Relaxed crystal structures

SiTe2 (Fdd2), relaxed in HSE06:
{"group": "Fdd2", "cell": {"a": 12.043, "b": 25.443, "c": 9.387}, "sites": [["Si", "8a", 0, 0, 0], ["Si", "16b", 0.1349, 0.1381, 0.0263], ["Te", "16b", 0.0356, 0.0722, 0.179], ["Te", "16b", 0.1723, 0.9783, 0.8592], ["Te", "16b", 0.0907, 0.1284, 0.765]]}

Si2Te3 (R3), relaxed in HSE06:
{"group": "R3", "cell": {"a": 17.82, "c": 10.281}, "sites": [["Si", "3a", 0, 0, 0.1115], ["Si", "3a", 0, 0, 0.8875], ["Si", "9b", 0.2046, 0.0287, 0.0168], ["Si", "9b", 0.2806, 0.9618, 0.9421], ["Te", "9b", 0.0855, 0.9284, 0.17], ["Te", "9b", 0.1565, 0.0788, 0.8205], ["Te", "9b", 0.3298, 0.9234, 0.1483], ["Te", "9b", 0.3189, 0.1547, 0.1445]]}

CsGaSi7Te12 (R3), relaxed in HSE06:
{"group": "R3", "cell": {"a": 17.931, "c": 10.349}, "sites": [["Cs", "3a", 0, 0, 0.4879], ["Ga", "3a", 0, 0, 0.1143], ["Si", "3a", 0, 0, 0.8879], ["Si", "9b", 0.2008, 0.0209, 0.0183], ["Si", "9b", 0.2833, 0.9636, 0.937], ["Te", "9b", 0.0834, 0.9181, 0.1653], ["Te", "9b", 0.1555, 0.0705, 0.8183], ["Te", "9b", 0.3507, 0.9359, 0.131], ["Te", "9b", 0.3121, 0.1485, 0.1445]]}

CsGaSi7Te12 (P1), relaxed in HSE06:
{"group": "P1", "cell": {"a": 10.793, "b": 11.002, "c": 10.935, "alpha": 111.24, "beta": 110.14, "gamma": 110.51}, "sites": [["Cs", "1a", 0.4669, 0.2769, 0.7464], ["Ga", "1a", 0.1205, 0.1192, 0.1169], ["Si", "1a", 0.8898, 0.8905, 0.8853], ["Si", "1a", 0.2145, 0.833, 0.9919], ["Si", "1a", 0.9951, 0.2168, 0.8374], ["Si", "1a", 0.8418, 0.9998, 0.22], ["Si", "1a", 0.2208, 0.6176, 0.9754], ["Si", "1a", 0.9734, 0.2203, 0.6192], ["Si", "1a", 0.6186, 0.9744, 0.222], ["Te", "1a", 0.2474, -0.0013, 0.2427], ["Te", "1a", 0.2506, 0.2553, 0.0019], ["Te", "1a", 0.0068, 0.2497, 0.256], ["Te", "1a", 0.9675, 0.7252, 0.7428], ["Te", "1a", 0.7455, 0.9679, 0.7247], ["Te", "1a", 0.7281, 0.7531, 0.9678], ["Te", "1a", 0.4825, 0.7235, 0.2045], ["Te", "1a", 0.2048, 0.4783, 0.7222], ["Te", "1a", 0.7205, 0.2043, 0.4812], ["Te", "1a", 0.4565, 0.9737, 0.9927], ["Te", "1a", 0.9941, 0.4547, 0.9822], ["Te", "1a", 0.9796, 0.9943, 0.4566]]}

TlGaSi7Te12 (P1), relaxed in HSE06:
{"group": "P1", "cell": {"a": 11.079, "b": 11.051, "c": 10.92, "alpha": 109.05, "beta": 111.57, "gamma": 111.82}, "sites": [["Tl", "1a", 0.3134, 0.2929, 0.5722], ["Ga", "1a", 0.13, 0.116, 0.1155], ["Si", "1a", 0.8911, 0.89, 0.8918], ["Si", "1a", 0.2146, 0.833, 0.9902], ["Si", "1a", 0.9956, 0.22, 0.8417], ["Si", "1a", 0.84, 0.997, 0.22], ["Si", "1a", 0.2188, 0.6188, 0.9763], ["Si", "1a", 0.9624, 0.2222, 0.6185], ["Si", "1a", 0.6161, 0.9704, 0.212], ["Te", "1a", 0.2656, 1.0026, 0.2458], ["Te", "1a", 0.2506, 0.2572, -0.0003], ["Te", "1a", 0.0292, 0.2479, 0.2652], ["Te", "1a", 0.9597, 0.7268, 0.7471], ["Te", "1a", 0.7477, 0.9716, 0.7348], ["Te", "1a", 0.7379, 0.7523, 0.9806], ["Te", "1a", 0.4841, 0.7167, 0.1945], ["Te", "1a", 0.1769, 0.4883, 0.7101], ["Te", "1a", 0.706, 0.1887, 0.4666], ["Te", "1a", 0.4486, 0.9678, 0.9803], ["Te", "1a", 0.9953, 0.4525, 0.9809], ["Te", "1a", 0.9752, 1.0016, 0.4693]]}

RbGaSi7Te12 (P1), relaxed in HSE06:
{"group": "P1", "cell": {"a": 10.898, "b": 11.053, "c": 10.962, "alpha": 109.92, "beta": 111.11, "gamma": 111.23}, "sites": [["Rb", "1a", 0.411, 0.3143, 0.6374], ["Ga", "1a", 0.1244, 0.118, 0.1151], ["Si", "1a", 0.8881, 0.8919, 0.8873], ["Si", "1a", 0.2121, 0.8311, 0.9886], ["Si", "1a", 0.9946, 0.2181, 0.8383], ["Si", "1a", 0.8437, 1.0019, 0.2231], ["Si", "1a", 0.2175, 0.6171, 0.9735], ["Si", "1a", 0.9694, 0.2216, 0.6189], ["Si", "1a", 0.6165, 0.972, 0.216], ["Te", "1a", 0.2488, 0.9931, 0.2386], ["Te", "1a", 0.2512, 0.2557, 0.0004], ["Te", "1a", 0.0222, 0.2508, 0.2627], ["Te", "1a", 0.959, 0.7262, 0.7436], ["Te", "1a", 0.7431, 0.97, 0.7273], ["Te", "1a", 0.7348, 0.7566, 0.9772], ["Te", "1a", 0.4828, 0.7199, 0.198], ["Te", "1a", 0.1893, 0.4856, 0.7154], ["Te", "1a", 0.712, 0.1944, 0.4718], ["Te", "1a", 0.4516, 0.9721, 0.9866], ["Te", "1a", 0.9911, 0.4508, 0.9772], ["Te", "1a", 0.9807, 1.0006, 0.465]]}

KGaSi7Te12 (P1), relaxed in HSE06:
{"group": "P1", "cell": {"a": 11, "b": 11.046, "c": 10.974, "alpha": 109.79, "beta": 111.32, "gamma": 111.44}, "sites": [["K", "1a", 0.3659, 0.3176, 0.5983], ["Ga", "1a", 0.1245, 0.1179, 0.1149], ["Si", "1a", 0.889, 0.89, 0.8876], ["Si", "1a", 0.2143, 0.8332, 0.9918], ["Si", "1a", 0.9956, 0.2178, 0.8387], ["Si", "1a", 0.842, 1.0002, 0.2207], ["Si", "1a", 0.2184, 0.6184, 0.9763], ["Si", "1a", 0.9679, 0.2214, 0.6185], ["Si", "1a", 0.617, 0.9707, 0.2146], ["Te", "1a", 0.253, 0.9978, 0.2422], ["Te", "1a", 0.2508, 0.2558, 0.001], ["Te", "1a", 0.0215, 0.2501, 0.2606], ["Te", "1a", 0.9609, 0.7257, 0.7462], ["Te", "1a", 0.7455, 0.9682, 0.7273], ["Te", "1a", 0.7361, 0.7538, 0.9766], ["Te", "1a", 0.4839, 0.7173, 0.1956], ["Te", "1a", 0.1828, 0.4886, 0.7141], ["Te", "1a", 0.7112, 0.1918, 0.4709], ["Te", "1a", 0.4507, 0.9715, 0.9866], ["Te", "1a", 0.9936, 0.4509, 0.979], ["Te", "1a", 0.9807, 0.002, 0.4645]]}

RbGaSi7Te12 (P1), relaxed in PBEsol:
{"group": "P1", "cell": {"a": 10.932, "b": 10.688, "c": 10.832, "alpha": 108.43, "beta": 112.62, "gamma": 110.85}, "sites": [["Rb", "1a", 0.3967, 0.3206, 0.6315], ["Si", "1a", 0.1171, 0.1112, 0.112], ["Si", "1a", 0.886, 0.8839, 0.889], ["Si", "1a", 0.2211, 0.8393, 0.9821], ["Si", "1a", 0.9879, 0.2239, 0.8422], ["Ga", "1a", 0.8535, 0.9919, 0.2289], ["Si", "1a", 0.2183, 0.6184, 0.9733], ["Si", "1a", 0.9672, 0.2179, 0.6181], ["Si", "1a", 0.622, 0.9678, 0.2146], ["Te", "1a", 0.2615, 1.0031, 0.2383], ["Te", "1a", 0.2458, 0.253, 0.0084], ["Te", "1a", 0.0506, 0.2592, 0.2737], ["Te", "1a", 0.9688, 0.7428, 0.737], ["Te", "1a", 0.7379, 0.9779, 0.7427], ["Te", "1a", 0.7512, 0.733, 0.98], ["Te", "1a", 0.4802, 0.7096, 0.199], ["Te", "1a", 0.1831, 0.4889, 0.7104], ["Te", "1a", 0.7059, 0.1901, 0.4678], ["Te", "1a", 0.459, 0.9745, 0.9796], ["Te", "1a", 0.9866, 0.4624, 0.977], ["Te", "1a", 0.9928, -0.0029, 0.492]]}

CsGaSi7Te12 (P1), relaxed in PBEsol:
{"group": "P1", "cell": {"a": 10.745, "b": 10.697, "c": 10.859, "alpha": 108.13, "beta": 112.85, "gamma": 110.4}, "sites": [["Cs", "1a", 0.4373, 0.3087, 0.6457], ["Si", "1a", 0.1176, 0.1093, 0.112], ["Si", "1a", 0.8811, 0.8878, 0.8915], ["Si", "1a", 0.2153, 0.8339, 0.9742], ["Si", "1a", 0.986, 0.2239, 0.8421], ["Ga", "1a", 0.859, 0.9966, 0.2363], ["Si", "1a", 0.2175, 0.6162, 0.9685], ["Si", "1a", 0.9694, 0.2176, 0.62], ["Si", "1a", 0.6225, 0.9729, 0.2173], ["Te", "1a", 0.2549, -0.0106, 0.23], ["Te", "1a", 0.2471, 0.2505, 0.0079], ["Te", "1a", 0.059, 0.2606, 0.2807], ["Te", "1a", 0.9593, 0.7443, 0.7339], ["Te", "1a", 0.7317, 0.9848, 0.747], ["Te", "1a", 0.7448, 0.7396, 0.9835], ["Te", "1a", 0.4806, 0.7178, 0.2053], ["Te", "1a", 0.196, 0.4828, 0.716], ["Te", "1a", 0.7062, 0.1948, 0.4674], ["Te", "1a", 0.459, 0.9768, 0.9789], ["Te", "1a", 0.9819, 0.4612, 0.9715], ["Te", "1a", 0.9935, 0.9953, 0.4963]]}

CsAlSi7Te12 (P1), relaxed in PBEsol:
{"group": "P1", "cell": {"a": 10.692, "b": 10.716, "c": 10.913, "alpha": 108.31, "beta": 113.13, "gamma": 110.05}, "sites": [["Cs", "1a", 0.4472, 0.313, 0.6469], ["Si", "1a", 0.1149, 0.1076, 0.1098], ["Si", "1a", 0.8758, 0.888, 0.889], ["Si", "1a", 0.2116, 0.8319, 0.9746], ["Si", "1a", 0.9869, 0.2232, 0.8414], ["Al", "1a", 0.8679, 1.0008, 0.2403], ["Si", "1a", 0.2187, 0.6162, 0.9688], ["Si", "1a", 0.9694, 0.2188, 0.6206], ["Si", "1a", 0.6254, 0.9764, 0.2198], ["Te", "1a", 0.2473, 0.9845, 0.2285], ["Te", "1a", 0.2471, 0.245, 0.0062], ["Te", "1a", 0.0613, 0.2642, 0.2807], ["Te", "1a", 0.9524, 0.7394, 0.7337], ["Te", "1a", 0.729, 0.9853, 0.7415], ["Te", "1a", 0.7319, 0.7434, 0.978], ["Te", "1a", 0.4849, 0.7189, 0.2037], ["Te", "1a", 0.1964, 0.4827, 0.7165], ["Te", "1a", 0.7018, 0.1922, 0.4698], ["Te", "1a", 0.4561, 0.9812, 0.9838], ["Te", "1a", 0.9832, 0.4603, 0.9717], ["Te", "1a", 0.9983, 0.9987, 0.4987]]}

CsInSi7Te12 (P1), relaxed in PBEsol:
{"group": "P1", "cell": {"a": 11.315, "b": 10.649, "c": 11.012, "alpha": 107.66, "beta": 114.04, "gamma": 110.56}, "sites": [["Cs", "1a", 0.3926, 0.2979, 0.6462], ["Si", "1a", 0.1217, 0.1146, 0.1146], ["Si", "1a", 0.8934, 0.8874, 0.8921], ["Si", "1a", 0.2178, 0.8411, 0.9783], ["Si", "1a", 0.9844, 0.2269, 0.8434], ["In", "1a", 0.8505, 0.9883, 0.2238], ["Si", "1a", 0.2121, 0.618, 0.9683], ["Si", "1a", 0.9575, 0.2135, 0.6179], ["Si", "1a", 0.6114, 0.9673, 0.2106], ["Te", "1a", 0.2685, 1.0063, 0.2355], ["Te", "1a", 0.238, 0.2561, 0.0079], ["Te", "1a", 0.0736, 0.2704, 0.285], ["Te", "1a", 0.9703, 0.751, 0.7375], ["Te", "1a", 0.744, 0.9841, 0.7533], ["Te", "1a", 0.7616, 0.7215, 0.9693], ["Te", "1a", 0.4694, 0.7098, 0.1949], ["Te", "1a", 0.1737, 0.481, 0.7097], ["Te", "1a", 0.7042, 0.1905, 0.4655], ["Te", "1a", 0.4487, 0.9768, 0.9786], ["Te", "1a", 0.9879, 0.4684, 0.9736], ["Te", "1a", -0.0201, 0.9894, 0.5035]]}

CsInSi7Te12 (P1), relaxed in HSE06:
{"group": "P1", "cell": {"a": 11.491, "b": 10.899, "c": 11.319, "alpha": 107.76, "beta": 114.94, "gamma": 110.16}, "sites": [["Cs", "1a", 0.4063, 0.3028, 0.6456], ["Si", "1a", 0.1157, 0.1082, 0.109], ["Si", "1a", 0.8876, 0.8883, 0.8878], ["Si", "1a", 0.2091, 0.8348, 0.979], ["Si", "1a", 0.9878, 0.222, 0.8397], ["In", "1a", 0.8469, 0.9916, 0.22], ["Si", "1a", 0.2121, 0.6193, 0.9711], ["Si", "1a", 0.9653, 0.2153, 0.6221], ["Si", "1a", 0.6117, 0.9707, 0.2123], ["Te", "1a", 0.2544, -0.0032, 0.2266], ["Te", "1a", 0.2348, 0.2472, 0.0102], ["Te", "1a", 0.0713, 0.2618, 0.2765], ["Te", "1a", 0.9624, 0.7479, 0.742], ["Te", "1a", 0.7471, 0.9853, 0.7459], ["Te", "1a", 0.7475, 0.7323, 0.9585], ["Te", "1a", 0.4702, 0.7255, 0.2035], ["Te", "1a", 0.1827, 0.4801, 0.7257], ["Te", "1a", 0.7167, 0.1951, 0.4655], ["Te", "1a", 0.439, 0.9768, 0.987], ["Te", "1a", 0.994, 0.4591, 0.9708], ["Te", "1a", 0.9892, 1.0018, 0.5]]}

CsInSi7Te12 (P1), relaxed in HSE06:
{"group": "P1", "cell": {"a": 7.83, "b": 9.489, "c": 13.583, "alpha": 97.25, "beta": 87.97, "gamma": 81.75}, "sites": [["Cs", "1a", 0.8823, 0.5372, 0.7594], ["In", "1a", 0.8674, 0.0938, 0.5617], ["Si", "1a", 0.2369, 0.1032, 0.0088], ["Si", "1a", 0.223, 0.9736, 0.7319], ["Si", "1a", 0.2993, 0.8561, 0.9848], ["Si", "1a", 0.3685, 0.085, 0.6159], ["Si", "1a", 0.6113, 0.0267, 0.1446], ["Si", "1a", 0.7068, 0.9995, 0.41], ["Si", "1a", 0.906, 0.9512, 0.1502], ["Te", "1a", 0.422, 0.7873, 0.8096], ["Te", "1a", 0.4998, 0.7872, 0.116], ["Te", "1a", 0.4867, 0.8711, 0.4889], ["Te", "1a", 0.9073, 0.811, 0.2948], ["Te", "1a", 1.02, 0.8424, 0.6344], ["Te", "1a", 1.0194, 0.7621, 1.0063], ["Te", "1a", 0.5257, 0.1871, 0.0154], ["Te", "1a", 0.5522, 0.1803, 0.3094], ["Te", "1a", 0.5848, 0.2286, 0.6921], ["Te", "1a", 0.0586, 0.1696, 0.1689], ["Te", "1a", 0.1355, 0.258, 0.5532], ["Te", "1a", 0.068, 0.1682, 0.8643]]}

CsInSi7Te12 (P1), relaxed in HSE06:
{"group": "P1", "cell": {"a": 10.634, "b": 10.96, "c": 11.553, "alpha": 112.32, "beta": 111.44, "gamma": 107.19}, "sites": [["Cs", "1a", 0.4938, 0.279, 0.66], ["Si", "1a", 0.0992, 0.1022, 0.1111], ["Si", "1a", 0.8785, 0.8944, 0.8886], ["Si", "1a", 0.2124, 0.8286, 0.9734], ["Si", "1a", 0.9957, 0.2181, 0.8466], ["Si", "1a", 0.8366, 0.9743, 0.2148], ["Si", "1a", 0.2224, 0.6138, 0.9595], ["In", "1a", 0.9843, 0.1963, 0.6116], ["Si", "1a", 0.6165, 0.9746, 0.216], ["Te", "1a", 0.2252, 0.9749, 0.2109], ["Te", "1a", 0.2425, 0.2534, 0.0399], ["Te", "1a", 0.0016, 0.2276, 0.2588], ["Te", "1a", 0.9686, 0.7485, 0.7434], ["Te", "1a", 0.742, 1.002, 0.7665], ["Te", "1a", 0.7256, 0.7476, 0.9581], ["Te", "1a", 0.4706, 0.7378, 0.2062], ["Te", "1a", 0.2367, 0.4835, 0.7386], ["Te", "1a", 0.7245, 0.2143, 0.4534], ["Te", "1a", 0.4579, 0.9762, 0.9928], ["Te", "1a", 0.993, 0.4648, 0.9642], ["Te", "1a", 0.9848, 0.9473, 0.4192]]}
